Relaxed crystal structures

FePd6Bi (Fm-3m), relaxed in r2SCAN:
{"group": "Fm-3m", "cell": {"a": 7.967}, "sites": [["Fe", "4a", 0, 0, 0], ["Pd", "24d", 0, 0.25, 0.25], ["Bi", "4b", 0.5, 0.5, 0.5]]}

FePd6Bi (P4/mmm), relaxed in r2SCAN:
{"group": "P4/mmm", "cell": {"a": 3.996, "c": 7.918}, "sites": [["Fe", "1a", 0, 0, 0], ["Bi", "1b", 0, 0, 0.5], ["Pd", "1c", 0.5, 0.5, 0], ["Pd", "1d", 0.5, 0.5, 0.5], ["Pd", "4i", 0, 0.5, 0.2318]]}

FePd5As (P4/mmm), relaxed in r2SCAN:
{"group": "P4/mmm", "cell": {"a": 3.936, "c": 6.92}, "sites": [["Fe", "1a", 0, 0, 0], ["Pd", "1c", 0.5, 0.5, 0], ["Pd", "4i", 0, 0.5, 0.2772], ["As", "1d", 0.5, 0.5, 0.5]]}

Fe3Pd4Cu (P4/mmm), relaxed in r2SCAN:
{"group": "P4/mmm", "cell": {"a": 3.875, "c": 7.254}, "sites": [["Fe", "1a", 0, 0, 0], ["Fe", "1c", 0.5, 0.5, 0], ["Fe", "1b", 0, 0, 0.5], ["Cu", "1d", 0.5, 0.5, 0.5], ["Pd", "4i", 0, 0.5, 0.2539]]}

TaFePd6 (P4/mmm), relaxed in r2SCAN:
{"group": "P4/mmm", "cell": {"a": 5.521, "c": 3.884}, "sites": [["Ta", "1a", 0, 0, 0], ["Fe", "1c", 0.5, 0.5, 0], ["Pd", "2f", 0, 0.5, 0], ["Pd", "4k", 0.2491, 0.2491, 0.5]]}

TaFePd6 (P4/mmm), relaxed in r2SCAN:
{"group": "P4/mmm", "cell": {"a": 3.921, "c": 7.722}, "sites": [["Fe", "1a", 0, 0, 0], ["Ta", "1d", 0.5, 0.5, 0.5], ["Pd", "1c", 0.5, 0.5, 0], ["Pd", "1b", 0, 0, 0.5], ["Pd", "4i", 0, 0.5, 0.2507]]}
